Relaxed structures from a DFT study of a Si vacancy near the interface of SiO2 on Si(110)

They can include metastable forms and reference structures, such as a clean host or a free molecule. Learned potentials proposed many of the starting structures, and made any amorphous part.

A periodic cell (H6O73Si151, charge +1, net moment 1 μB), relaxed in HSE06:
230
Lattice="10.8886 0 0 0 11.5491 0 -0.1241 0.8352 31.0585" pbc="T T T"
Si 1.523 0.318 0.633
Si 1.542 4.091 0.555
Si 7.965 6.09 0.641
Si 7.933 2.174 0.663
Si 2.874 6.052 0.689
Si 1.449 7.905 0.686
Si 2.738 9.87 0.735
Si 2.923 2.2 0.805
Si 8.073 9.94 0.811
Si 6.637 0.223 0.868
Si 6.677 4.145 0.869
Si 6.696 8.044 0.864
Si 0.033 4.119 2.447
Si 0.015 0.298 2.5
Si 9.51 2.203 2.459
Si 9.521 6.041 2.456
Si -0.005 7.958 2.558
Si 9.546 9.909 2.626
Si 4.073 6.045 2.713
Si 4.001 9.884 2.72
Si 5.35 0.251 2.793
Si 4.066 2.21 2.821
Si 5.404 4.127 2.801
Si 5.388 7.995 2.785
Si 1.291 0.28 4.512
Si 8.184 2.196 4.465
Si 1.285 4.128 4.488
Si 8.189 6.04 4.462
Si 1.294 7.962 4.538
Si 6.822 0.268 4.597
Si 2.63 2.205 4.633
Si 6.837 4.122 4.611
Si 2.65 6.044 4.568
Si 6.829 7.967 4.609
Si 2.63 9.895 4.593
Si 8.181 9.896 4.563
Si 9.495 2.193 6.429
Si 10.844 4.122 6.439
Si 9.492 6.046 6.431
Si 5.414 0.272 6.486
Si 10.846 0.27 6.455
Si 4.048 2.198 6.506
Si 5.42 4.119 6.491
Si 4.048 6.039 6.472
Si 5.415 7.964 6.495
Si 10.848 7.963 6.475
Si 4.049 9.893 6.476
Si 9.501 9.891 6.499
Si 1.331 0.264 8.376
Si 6.76 0.268 8.407
Si 2.686 2.192 8.419
Si 8.119 2.192 8.353
Si 1.324 4.117 8.373
Si 6.763 4.116 8.406
Si 2.691 6.038 8.399
Si 8.116 6.043 8.353
Si 1.334 7.963 8.391
Si 6.756 7.963 8.424
Si 2.694 9.889 8.403
Si 8.114 9.888 8.404
Si 4.04 2.19 10.341
Si 9.483 2.188 10.274
Si 5.402 4.114 10.321
Si 10.837 4.118 10.294
Si 4.04 6.035 10.332
Si 9.481 6.044 10.269
Si 10.846 7.963 10.307
Si 4.045 9.885 10.333
Si 9.478 9.881 10.32
Si 5.399 11.812 10.325
Si 10.837 11.809 10.289
Si 5.4 7.96 10.352
Si 2.65 2.196 12.242
Si 8.118 2.18 12.199
Si 1.292 4.119 12.235
Si 6.772 4.117 12.223
Si 2.662 6.033 12.244
Si 8.13 6.043 12.195
Si 1.311 7.962 12.239
Si 2.667 9.883 12.244
Si 1.313 11.804 12.209
Si 6.763 11.805 12.238
Si 6.748 7.952 12.288
Si 8.122 9.874 12.254
Si 4.027 2.208 14.144
Si 9.5 2.169 14.109
Si 5.386 4.123 14.119
Si 9.487 6.053 14.11
Si -0.04 11.797 14.131
Si 5.355 11.823 14.122
Si 10.828 4.103 14.17
Si 3.985 6.019 14.191
Si 5.346 7.949 14.211
Si -0.016 7.951 14.186
Si 4.02 9.885 14.173
Si 9.495 9.864 14.178
Si 8.081 2.157 15.94
Si 6.793 4.109 15.989
Si 8.059 6.093 15.959
Si 8.003 9.896 16.008
Si 1.444 11.84 15.968
Si 6.7 11.828 16.031
Si 2.779 2.217 16.136
Si 1.24 4.005 16.139
Si 1.339 7.935 16.134
Si 2.649 5.93 16.155
Si 6.641 7.975 16.178
Si 2.721 9.843 16.15
Si 9.458 6.25 17.795
Si 9.301 10.006 17.918
Si 0.176 11.475 17.853
Si 5.626 4.045 18.001
Si 4.099 5.887 18.045
Si 10.763 8.142 17.973
Si 5.436 11.769 18.007
Si 4.173 2.191 18.058
Si 10.814 4.371 18.083
Si 5.263 7.906 18.17
Si 3.987 9.942 18.169
O 9.485 3.51 18.625
O 8.534 5.903 19.138
O 6.815 3.889 19.155
H 3.293 2.24 19.261
O 0.971 4.442 19.339
O 0.893 11.567 19.285
O 6.441 11.694 19.303
O 3.213 5.818 19.421
O 8.574 10.148 19.365
Si 8.334 4.324 19.503
O 3.113 10.252 19.548
O 6.069 7.683 19.597
Si 1.923 5.373 20.267
Si 0.278 7.999 20.286
Si 7.432 10.867 20.265
Si 1.779 10.682 20.364
O 1.109 6.684 20.727
O 1.002 9.35 20.798
H 9.828 7.949 20.886
O 8.656 4.094 21.05
Si 6.11 8.189 21.128
O 6.682 9.703 21.082
O 8.081 11.926 21.285
O 2.386 4.563 21.563
O 1.925 11.559 21.678
O 4.633 8.24 21.794
O 6.983 7.206 22.081
O 4.896 3.986 22.284
O 3.044 2.142 22.379
Si 3.313 3.72 22.555
Si 8.818 4.608 22.569
O 6.551 2 22.74
O 9.217 6.182 22.686
Si 7.676 0.851 22.783
Si 2.049 1.012 22.947
Si 6.074 3.444 23.268
O 9.982 3.753 23.264
O 7.373 4.402 23.281
Si 8.125 7.248 23.251
O 0.665 1.682 23.43
Si 4.455 8.349 23.404
O 8.426 8.842 23.439
O 7.037 11.151 23.54
O 8.984 1.341 23.552
O 3.224 9.307 23.76
Si 10.186 2.316 23.98
O 4.112 6.88 24.005
O 5.84 8.919 24.027
O 2.969 4.066 24.099
Si 7.249 9.704 24.186
O 2.672 11.783 24.216
O 0.804 10.073 24.616
O 5.423 3.373 24.759
O 7.885 6.782 24.798
H 0.37 9.232 24.756
Si 2.397 10.278 24.759
Si 3.977 3.826 25.354
Si 3.629 6.71 25.549
O 10.112 2.527 25.585
O 2.026 6.94 25.668
O 7.617 9.932 25.738
O 10.308 7.138 25.93
O 9.079 4.864 26.149
O 4.065 5.257 26.108
Si 8.831 6.455 26.079
H 6.702 0.717 26.241
O 3.389 2.684 26.317
O 2.9 10.049 26.282
O 4.388 7.872 26.356
Si 0.822 7.029 26.742
Si 9.479 3.428 26.772
Si 6.804 10.906 26.767
O 5.345 10.288 26.974
Si 4.102 9.296 27.067
O 8.126 7.03 27.411
O 8.152 2.795 27.457
O 1.435 1.312 27.577
Si 2.713 2.287 27.724
O 0.885 5.771 27.718
O 1.022 8.316 27.679
O 10.519 3.574 28.002
O 7.533 10.91 28.204
O 9.922 12.041 28.369
O 2.223 3.644 28.462
O 9.717 9.448 28.524
O 3.777 1.491 28.646
Si 0.832 4.451 28.617
O 3.879 8.902 28.622
O 7.391 4.958 28.726
Si 7.47 3.364 28.813
Si 7.42 6.555 28.782
Si 0.602 12.128 28.752
O 5.951 2.85 28.904
O 5.911 7.14 28.868
Si 0.39 9.193 28.861
O 1.159 10.617 28.92
Si 8.968 10.834 28.892
Si 4.767 7.996 29.635
Si 4.822 2.064 29.731
O 8.319 2.937 30.137
O 8.291 6.991 30.091
O 0.738 1.331 30.182
O 0.602 4.827 30.171
O 0.51 8.52 30.321
O 3.763 7.01 30.44
O 8.84 10.913 30.494
O 5.533 0.899 30.591
O 4.009 3.035 30.735
O 5.523 8.991 30.654
H 3.562 10.703 30.658
H 5.589 5.028 30.8

A periodic cell (H6O73Si151), relaxed in HSE06:
230
Lattice="10.8886 0 0 0 11.5491 0 -0.1241 0.8352 31.0585" pbc="T T T"
Si 1.531 4.092 0.533
Si 1.512 0.313 0.618
Si 7.925 2.163 0.65
Si 7.965 6.078 0.635
Si 2.862 6.047 0.696
Si 1.434 7.901 0.693
Si 2.728 9.864 0.727
Si 2.913 2.197 0.78
Si 8.068 9.937 0.811
Si 6.624 0.215 0.859
Si 6.672 4.136 0.86
Si 6.701 8.034 0.867
Si 9.501 2.198 2.443
Si 0.027 4.112 2.43
Si 0.009 0.296 2.482
Si 9.517 6.034 2.451
Si -0.011 7.952 2.564
Si 9.543 9.905 2.617
Si 4.065 6.042 2.713
Si 3.994 9.879 2.707
Si 5.336 0.25 2.778
Si 4.053 2.211 2.8
Si 5.396 4.124 2.79
Si 5.384 7.99 2.779
Si 8.174 2.194 4.449
Si 1.29 0.278 4.486
Si 1.279 4.125 4.473
Si 8.181 6.037 4.456
Si 1.29 7.958 4.54
Si 8.17 9.895 4.543
Si 6.81 0.268 4.579
Si 2.626 2.205 4.619
Si 6.827 4.12 4.603
Si 2.645 6.04 4.568
Si 6.821 7.963 4.603
Si 2.627 9.891 4.581
Si 10.841 0.27 6.418
Si 9.489 2.193 6.407
Si 10.836 4.122 6.422
Si 9.486 6.045 6.425
Si 5.407 0.272 6.471
Si 4.042 2.201 6.494
Si 5.416 4.119 6.488
Si 4.041 6.037 6.473
Si 5.41 7.961 6.491
Si 10.841 7.962 6.471
Si 4.042 9.89 6.467
Si 9.495 9.89 6.467
Si 1.327 0.267 8.327
Si 8.12 2.196 8.334
Si 6.76 0.268 8.383
Si 2.676 2.2 8.404
Si 1.309 4.121 8.36
Si 6.764 4.12 8.402
Si 2.679 6.038 8.398
Si 8.116 6.044 8.351
Si 1.319 7.96 8.393
Si 6.754 7.96 8.417
Si 2.682 9.885 8.39
Si 8.113 9.886 8.365
Si 10.837 11.813 10.226
Si 4.042 2.206 10.319
Si 9.48 2.194 10.254
Si 5.4 4.125 10.316
Si 10.832 4.132 10.29
Si 4.031 6.036 10.329
Si 9.458 6.046 10.286
Si 5.395 7.953 10.343
Si 10.843 7.953 10.322
Si 4.045 9.876 10.312
Si 9.48 9.881 10.267
Si 5.384 11.815 10.286
Si 1.365 11.814 12.091
Si 2.662 2.225 12.22
Si 8.085 2.185 12.156
Si 1.299 4.139 12.228
Si 6.739 4.113 12.242
Si 8.1 6.047 12.224
Si 2.673 9.868 12.221
Si 8.092 9.873 12.161
Si 6.728 11.806 12.197
Si 2.714 6.036 12.287
Si 1.325 7.947 12.258
Si 6.719 7.965 12.295
Si -0.004 11.796 13.943
Si 9.486 2.132 14.021
Si 9.501 9.888 14.012
Si 5.263 11.827 14.05
Si 10.8 4.092 14.139
Si 9.486 6.067 14.124
Si 3.949 2.208 14.192
Si 5.435 4.07 14.215
Si -0.02 7.968 14.199
Si 3.947 9.898 14.204
Si 4.07 6.037 14.259
Si 5.401 8.028 14.292
Si 8.225 10.1 15.945
Si 6.652 11.806 15.88
Si 8.239 1.963 15.998
Si 8.124 6.129 16.028
Si 1.092 11.798 16.005
Si 1.21 4.03 16.109
Si 6.956 4.047 16.059
Si 2.608 2.123 16.169
Si 2.63 5.953 16.151
Si 1.305 7.958 16.198
Si 6.802 8.105 16.247
Si 2.572 9.929 16.156
Si 9.734 11.791 16.988
Si 9.499 6.385 17.904
Si 5.484 11.727 17.917
Si 4.178 2.144 18.014
Si 5.634 4.029 17.976
Si 4.109 5.892 18.014
Si 10.8 4.43 18.053
Si 5.254 7.957 18.149
Si -0.064 8.272 18.129
Si 3.918 9.997 18.132
O 9.441 3.603 18.58
Si 10.136 10.477 18.804
O 6.593 11.565 19.127
O 6.782 3.936 19.187
O 1.042 4.29 19.235
O 8.506 5.975 19.187
H 3.388 2.172 19.28
O 3.225 5.788 19.405
Si 8.308 4.386 19.498
O 3.061 10.396 19.5
O 6.014 7.731 19.605
O 8.817 10.221 19.718
O 0.493 11.029 19.702
Si 1.96 5.2 20.209
Si 7.474 10.9 20.296
Si 0.48 7.856 20.404
Si 1.789 10.473 20.509
O 1.049 6.394 20.781
O 8.653 4.106 21.039
H 10.054 8.02 21.05
O 1.494 8.97 21.021
Si 6.107 8.232 21.127
O 6.676 9.744 21.087
O 7.892 12.081 21.304
O 2.448 4.338 21.46
O 4.646 8.277 21.832
O 1.958 11.424 21.786
O 6.996 7.237 22.064
O 4.923 3.942 22.322
O 3.129 2.016 22.456
Si 3.35 3.608 22.547
Si 8.829 4.605 22.555
O 9.224 6.178 22.692
Si 7.641 0.864 22.858
Si 2.063 0.937 22.996
O 6.511 1.985 22.992
O 9.988 3.738 23.247
Si 8.126 7.242 23.241
O 7.392 4.411 23.292
O 0.687 1.676 23.413
Si 6.081 3.48 23.362
Si 4.478 8.351 23.439
O 8.459 8.825 23.471
O 9.009 1.312 23.552
O 7.073 11.115 23.585
O 3.269 9.317 23.841
Si 10.204 2.302 23.962
O 4.108 6.878 24.023
O 2.955 4.032 24.066
O 5.874 8.883 24.071
Si 7.279 9.672 24.226
O 2.614 11.764 24.333
H 0.436 9.087 24.579
O 0.796 9.97 24.654
O 5.42 3.514 24.847
O 7.856 6.765 24.786
Si 2.379 10.242 24.822
Si 3.919 3.854 25.363
Si 3.572 6.735 25.549
O 10.125 2.526 25.571
O 1.975 7.024 25.627
O 7.628 9.902 25.784
O 10.271 7.128 25.928
O 9.057 4.85 26.138
O 3.911 5.272 26.138
Si 8.798 6.439 26.065
H 6.683 12.238 26.234
O 3.358 2.679 26.306
O 4.356 7.861 26.383
O 2.859 10.032 26.357
Si 0.789 7.031 26.725
Si 9.475 3.417 26.755
Si 6.79 10.886 26.779
O 5.33 10.267 26.984
Si 4.082 9.283 27.1
O 8.151 2.776 27.442
O 8.096 7.012 27.401
O 1.422 1.286 27.568
O 0.914 5.731 27.642
Si 2.697 2.264 27.713
O 0.977 8.275 27.718
O 10.506 3.573 27.993
O 7.503 10.921 28.225
O 9.905 12.031 28.355
O 2.208 3.612 28.468
O 9.679 9.439 28.534
O 3.771 1.471 28.627
Si 0.831 4.446 28.59
O 7.38 4.938 28.716
O 3.87 8.891 28.654
Si 0.584 12.111 28.744
Si 7.465 3.344 28.796
Si 7.406 6.535 28.778
O 5.946 2.829 28.883
O 5.898 7.118 28.874
Si 0.349 9.177 28.879
O 1.127 10.596 28.924
Si 8.946 10.836 28.895
Si 4.815 2.048 29.713
Si 4.764 7.979 29.652
O 8.31 2.919 30.122
O 0.604 4.859 30.136
O 8.285 6.972 30.081
O 0.722 1.321 30.168
O 0.467 8.518 30.344
O 3.763 6.993 30.456
O 8.836 10.927 30.496
O 5.526 0.886 30.577
H 3.545 10.691 30.645
O 4.003 3.023 30.714
O 5.529 8.979 30.656
H 5.588 5.021 30.789

A periodic cell (H6O73Si151), relaxed in HSE06:
230
Lattice="10.8886 0 0 0 11.5491 0 -0.1241 0.8352 31.0585" pbc="T T T"
Si 1.517 0.316 0.639
Si 1.537 4.093 0.561
Si 7.953 6.093 0.647
Si 7.93 2.177 0.671
Si 2.874 6.056 0.68
Si 1.444 7.904 0.686
Si 2.735 9.869 0.744
Si 2.916 2.2 0.817
Si 8.07 9.934 0.81
Si 6.637 0.221 0.871
Si 6.67 4.145 0.881
Si 6.68 8.046 0.86
Si 0.014 0.288 2.506
Si 9.51 2.195 2.468
Si 0.034 4.112 2.458
Si 9.517 6.032 2.461
Si -0.005 7.947 2.562
Si 9.544 9.897 2.627
Si 4.072 6.034 2.71
Si 4.003 9.875 2.726
Si 5.356 0.24 2.8
Si 4.067 2.198 2.829
Si 5.404 4.117 2.815
Si 5.388 7.984 2.788
Si 1.296 0.262 4.516
Si 8.19 2.179 4.482
Si 1.291 4.109 4.5
Si 8.195 6.022 4.474
Si 1.3 7.944 4.544
Si 6.828 0.25 4.607
Si 2.638 2.186 4.645
Si 6.841 4.104 4.625
Si 2.658 6.026 4.575
Si 6.832 7.948 4.613
Si 2.638 9.877 4.601
Si 8.186 9.877 4.57
Si 9.504 2.167 6.448
Si 9.503 6.019 6.443
Si 5.429 0.245 6.503
Si 10.856 0.243 6.46
Si 4.059 2.172 6.52
Si 5.434 4.092 6.512
Si 10.856 4.096 6.456
Si 4.058 6.011 6.483
Si 5.428 7.936 6.506
Si 10.86 7.936 6.485
Si 4.061 9.866 6.484
Si 9.509 9.863 6.505
Si 1.345 0.229 8.376
Si 6.78 0.232 8.425
Si 2.7 2.159 8.433
Si 8.14 2.158 8.384
Si 1.336 4.082 8.394
Si 6.782 4.082 8.428
Si 2.706 6.002 8.416
Si 8.138 6.008 8.372
Si 1.348 7.928 8.401
Si 6.773 7.925 8.435
Si 8.135 9.85 8.419
Si 2.709 9.854 8.411
Si 9.504 2.145 10.313
Si -0.03 4.075 10.326
Si 5.422 4.071 10.345
Si 9.502 6.003 10.293
Si -0.008 7.915 10.331
Si 4.071 9.839 10.335
Si 9.504 9.834 10.335
Si -0.027 11.766 10.291
Si 5.418 11.772 10.342
Si 4.057 2.151 10.354
Si 4.057 5.987 10.351
Si 5.421 7.912 10.364
Si 8.142 2.133 12.247
Si 6.794 4.063 12.25
Si 8.145 5.993 12.218
Si 2.708 9.834 12.248
Si 1.354 11.748 12.191
Si 2.682 2.149 12.262
Si 1.309 4.063 12.277
Si 2.71 5.955 12.288
Si 1.361 7.899 12.264
Si 6.762 7.905 12.304
Si 8.139 9.826 12.262
Si 6.782 11.761 12.255
Si 9.5 5.997 14.134
Si -0.004 11.747 14.087
Si 9.512 2.085 14.166
Si 4.057 2.16 14.173
Si -0.055 4.036 14.216
Si 5.505 4.011 14.213
Si 4.06 5.924 14.237
Si -0.005 7.897 14.182
Si 5.345 7.898 14.219
Si 9.51 9.815 14.178
Si 4.043 9.86 14.189
Si 5.407 11.791 14.162
Si 8.054 6.002 15.978
Si 7.999 9.786 16.004
Si 1.346 11.82 16
Si 2.76 2.157 16.136
Si 7.017 3.88 16.062
Si 1.35 7.906 16.121
Si 2.662 9.856 16.099
Si 6.794 11.774 16.054
Si 1.263 3.98 16.189
Si 2.67 5.9 16.168
Si 6.617 7.897 16.186
Si 8.477 1.894 16.263
Si 10.623 11.925 17.691
Si 9.454 6.26 17.791
Si 10.738 8.151 17.921
Si 9.333 10.016 17.867
Si 4.198 2.173 18.033
Si 5.701 3.996 17.97
Si 4.161 5.844 18.023
Si 5.44 11.74 17.981
Si -0.055 4.428 18.131
Si 3.869 10.006 18.115
Si 5.192 7.933 18.174
O 9.533 3.547 18.709
O 8.524 5.926 19.145
O 0.558 11.916 19.148
O 6.834 3.88 19.192
H 3.342 2.227 19.254
O 8.558 10.138 19.317
O 2.83 10.489 19.324
O 6.388 11.648 19.321
O 0.942 4.639 19.415
O 3.36 5.651 19.442
Si 8.345 4.353 19.531
O 6.037 7.721 19.587
Si 1.485 10.964 20.12
Si 0.326 8.098 20.196
Si 7.44 10.849 20.237
Si 2.003 5.503 20.282
O 1.412 6.964 20.635
O 0.754 9.607 20.598
H 9.951 7.824 20.892
O 8.64 4.133 21.087
Si 6.101 8.204 21.117
O 6.721 9.695 21.108
O 8.068 11.933 21.258
O 1.746 11.755 21.492
O 2.346 4.726 21.645
O 4.617 8.269 21.774
O 6.942 7.211 22.097
O 2.971 2.235 22.334
O 4.858 4.041 22.302
Si 3.269 3.799 22.565
Si 8.791 4.648 22.596
Si 7.647 0.886 22.737
O 6.524 2.04 22.69
O 9.194 6.221 22.711
Si 1.969 1.075 22.831
Si 6.046 3.471 23.255
O 9.954 3.81 23.313
O 7.343 4.433 23.305
Si 8.091 7.28 23.257
O 0.626 1.729 23.441
Si 4.425 8.365 23.378
O 8.382 8.876 23.434
O 8.941 1.393 23.526
O 7.003 11.202 23.526
O 3.158 9.277 23.726
Si 10.145 2.35 23.981
O 4.114 6.892 23.995
O 5.788 8.975 24.02
O 2.631 11.773 24.043
O 2.947 4.09 24.128
Si 7.204 9.751 24.161
O 0.764 10.108 24.608
Si 2.364 10.307 24.685
O 5.406 3.368 24.753
O 7.864 6.82 24.812
H 0.338 9.264 24.757
Si 3.974 3.842 25.36
Si 3.626 6.723 25.535
O 10.07 2.53 25.593
O 2.018 6.925 25.664
O 7.585 9.97 25.714
O 10.3 7.151 25.937
O 4.083 5.279 26.108
Si 8.816 6.477 26.081
O 9.06 4.885 26.158
O 2.901 10.113 26.213
H 6.704 0.758 26.268
O 3.39 2.704 26.336
O 4.357 7.909 26.339
Si 0.82 7.035 26.738
Si 9.457 3.446 26.774
Si 6.792 10.933 26.761
Si 4.076 9.343 27.03
O 5.325 10.332 26.965
O 8.119 7.047 27.42
O 8.134 2.815 27.468
O 1.424 1.33 27.581
Si 2.704 2.303 27.733
O 0.872 5.791 27.735
O 1.035 8.331 27.664
O 10.505 3.591 28
O 7.53 10.9 28.195
O 9.914 12.045 28.373
O 2.209 3.658 28.471
O 9.724 9.45 28.514
Si 0.817 4.464 28.623
O 3.867 8.944 28.594
O 3.762 1.5 28.658
O 7.357 4.976 28.73
Si 7.453 3.383 28.822
Si 7.399 6.573 28.783
Si 0.595 12.137 28.753
O 5.938 2.856 28.915
O 5.893 7.168 28.853
Si 0.398 9.201 28.851
O 1.161 10.627 28.91
Si 8.963 10.83 28.886
Si 4.746 8.029 29.612
Si 4.812 2.067 29.741
O 8.31 2.958 30.141
O 8.271 6.999 30.094
O 0.731 1.33 30.187
O 0.587 4.828 30.18
O 0.518 8.527 30.311
O 3.74 7.04 30.415
O 8.832 10.9 30.488
O 5.527 0.901 30.596
O 5.51 9.004 30.647
O 4.002 3.038 30.746
H 3.552 10.702 30.661
H 5.579 5.029 30.815

A periodic cell (H6O73Si151, charge -1, net moment 1 μB), relaxed in HSE06:
230
Lattice="10.8886 0 0 0 11.5491 0 -0.1241 0.8352 31.0585" pbc="T T T"
Si 1.526 4.087 0.549
Si 1.517 0.314 0.641
Si 7.956 6.083 0.646
Si 7.928 2.165 0.666
Si 2.863 6.045 0.692
Si 1.438 7.899 0.682
Si 2.731 9.863 0.743
Si 2.914 2.199 0.807
Si 8.065 9.932 0.813
Si 6.626 0.215 0.868
Si 6.669 4.136 0.874
Si 6.685 8.036 0.868
Si 0.027 4.109 2.449
Si 0.009 0.288 2.505
Si 9.502 2.193 2.462
Si 9.512 6.031 2.46
Si 10.877 7.948 2.557
Si 9.537 9.899 2.629
Si 4.062 6.034 2.715
Si 3.994 9.874 2.726
Si 5.344 0.241 2.795
Si 4.056 2.202 2.823
Si 5.398 4.118 2.806
Si 5.381 7.984 2.789
Si 1.285 0.266 4.519
Si 8.179 2.183 4.471
Si 1.278 4.114 4.494
Si 8.184 6.028 4.471
Si 1.286 7.949 4.542
Si 6.814 0.256 4.602
Si 2.626 2.192 4.639
Si 6.829 4.109 4.619
Si 2.645 6.031 4.576
Si 6.821 7.954 4.615
Si 2.626 9.881 4.601
Si 8.175 9.883 4.569
Si 9.489 2.177 6.435
Si 10.841 4.106 6.449
Si 9.486 6.029 6.442
Si 5.412 0.256 6.497
Si 10.843 0.254 6.464
Si 4.043 2.182 6.515
Si 5.418 4.103 6.503
Si 4.043 6.023 6.483
Si 5.413 7.948 6.507
Si 10.844 7.948 6.483
Si 4.044 9.876 6.486
Si 9.494 9.875 6.506
Si 1.326 0.245 8.387
Si 6.757 0.249 8.419
Si 2.684 2.174 8.429
Si 8.121 2.173 8.364
Si 1.319 4.098 8.387
Si 6.761 4.096 8.419
Si 2.688 6.019 8.413
Si 8.116 6.024 8.369
Si 1.328 7.945 8.401
Si 6.753 7.943 8.438
Si 2.691 9.87 8.415
Si 8.114 9.869 8.416
Si 9.478 2.165 10.288
Si 5.401 4.093 10.336
Si 10.837 4.093 10.313
Si 4.035 6.012 10.349
Si 9.481 6.021 10.288
Si -0.041 7.94 10.324
Si 4.042 9.863 10.346
Si 9.479 9.861 10.333
Si 5.398 11.791 10.339
Si 10.84 11.789 10.304
Si 4.037 2.17 10.351
Si 5.399 7.937 10.368
Si 8.127 2.157 12.219
Si 6.77 4.087 12.238
Si 8.128 6.015 12.215
Si 1.312 11.783 12.229
Si 6.76 11.787 12.25
Si 2.654 2.173 12.255
Si 1.286 4.09 12.264
Si 2.668 6.001 12.272
Si 1.319 7.935 12.257
Si 6.751 7.93 12.304
Si 2.669 9.863 12.259
Si 8.123 9.855 12.266
Si 9.492 6.024 14.129
Si -0.039 11.8 14.146
Si 5.368 11.801 14.149
Si 9.434 2.125 14.164
Si 4.034 2.184 14.156
Si 10.798 4.045 14.188
Si 5.429 4.077 14.169
Si 4.014 5.979 14.214
Si -0.024 7.934 14.193
Si 5.346 7.932 14.226
Si 4.021 9.872 14.19
Si 9.498 9.859 14.183
Si 6.922 3.95 15.982
Si 8.046 6.033 15.971
Si 8.03 9.895 16.029
Si 6.772 11.864 16.008
Si 2.737 2.151 16.116
Si 1.341 7.925 16.137
Si 2.674 9.864 16.129
Si 1.334 11.807 16.064
Si 8.361 2.049 16.234
Si 1.232 3.97 16.154
Si 2.632 5.907 16.151
Si 6.672 7.963 16.175
Si 9.463 6.257 17.793
Si 5.66 4.018 17.933
Si 10.723 8.174 17.939
Si 9.409 10.117 17.886
Si 10.808 11.972 17.92
Si 4.18 2.179 18.009
Si 4.135 5.863 18
Si 5.448 11.756 17.953
Si 10.81 4.378 18.101
Si 5.246 7.916 18.137
Si 3.951 9.959 18.129
O 9.51 3.552 18.739
O 6.803 3.912 19.149
O 8.519 5.941 19.144
H 3.324 2.236 19.231
O 0.992 4.502 19.342
O 8.572 10.146 19.318
O 0.829 11.71 19.303
O 6.404 11.675 19.298
O 3.312 5.748 19.422
Si 8.312 4.368 19.512
O 3.043 10.285 19.488
O 6.052 7.692 19.579
Si 1.977 5.412 20.24
Si 0.309 8.024 20.219
Si 7.444 10.86 20.209
Si 1.698 10.761 20.274
O 1.245 6.775 20.684
O 0.926 9.425 20.759
H 9.892 7.874 20.882
O 8.565 4.146 21.082
Si 6.125 8.203 21.096
O 6.719 9.703 21.081
O 8.072 11.927 21.256
O 2.385 4.605 21.573
O 1.917 11.55 21.667
O 4.654 8.258 21.788
O 6.986 7.222 22.079
O 4.894 4.004 22.302
O 3.035 2.162 22.377
Si 3.305 3.742 22.543
Si 8.792 4.626 22.587
Si 7.669 0.855 22.741
O 6.554 2.014 22.73
O 9.215 6.191 22.733
Si 2.041 1.014 22.908
Si 8.118 7.271 23.25
Si 6.071 3.449 23.275
O 9.968 3.757 23.252
O 7.366 4.409 23.347
O 0.656 1.677 23.424
Si 4.473 8.361 23.388
O 8.437 8.865 23.44
O 8.979 1.333 23.531
O 7.028 11.17 23.531
O 3.249 9.325 23.751
H 0.411 9.624 23.948
Si 10.174 2.317 23.954
O 4.121 6.895 23.999
O 5.848 8.929 24.042
O 2.96 4.077 24.097
Si 7.251 9.726 24.172
O 2.645 11.785 24.198
O 5.409 3.35 24.765
O 7.854 6.82 24.804
O 0.843 9.884 24.761
Si 2.412 10.278 24.751
Si 3.968 3.829 25.344
Si 3.621 6.711 25.531
O 10.091 2.531 25.567
O 2.018 6.92 25.647
O 7.623 9.964 25.726
O 10.284 7.109 25.937
O 9.02 4.859 26.133
O 4.071 5.262 26.096
Si 8.801 6.458 26.07
H 6.664 0.726 26.255
O 3.373 2.696 26.318
O 2.921 10.095 26.282
O 4.359 7.874 26.36
Si 0.812 7.048 26.711
Si 9.459 3.435 26.75
Si 6.801 10.911 26.764
O 5.36 10.263 26.996
Si 4.093 9.3 27.067
O 8.104 7.028 27.414
O 8.151 2.787 27.461
O 1.422 1.323 27.579
Si 2.7 2.299 27.722
O 0.895 5.802 27.718
O 1.025 8.329 27.658
O 10.51 3.606 27.971
O 7.537 10.923 28.199
O 9.919 12.045 28.377
O 2.208 3.655 28.46
O 9.716 9.45 28.522
O 3.765 1.5 28.643
Si 0.822 4.476 28.601
O 3.866 8.905 28.624
O 7.381 4.952 28.729
Si 7.467 3.358 28.813
Si 7.404 6.55 28.783
Si 0.393 9.194 28.845
Si 0.599 12.131 28.756
O 5.947 2.844 28.904
O 5.893 7.13 28.869
O 1.159 10.62 28.913
Si 8.966 10.834 28.892
Si 4.753 7.994 29.635
Si 4.812 2.064 29.731
O 8.314 2.931 30.137
O 8.275 6.986 30.092
O 0.736 1.328 30.186
O 0.587 4.83 30.161
O 0.516 8.519 30.305
O 3.75 7.008 30.439
O 8.831 10.905 30.494
O 5.521 0.896 30.588
O 4 3.035 30.733
O 5.517 8.984 30.651
H 3.548 10.699 30.66
H 5.586 5.02 30.801
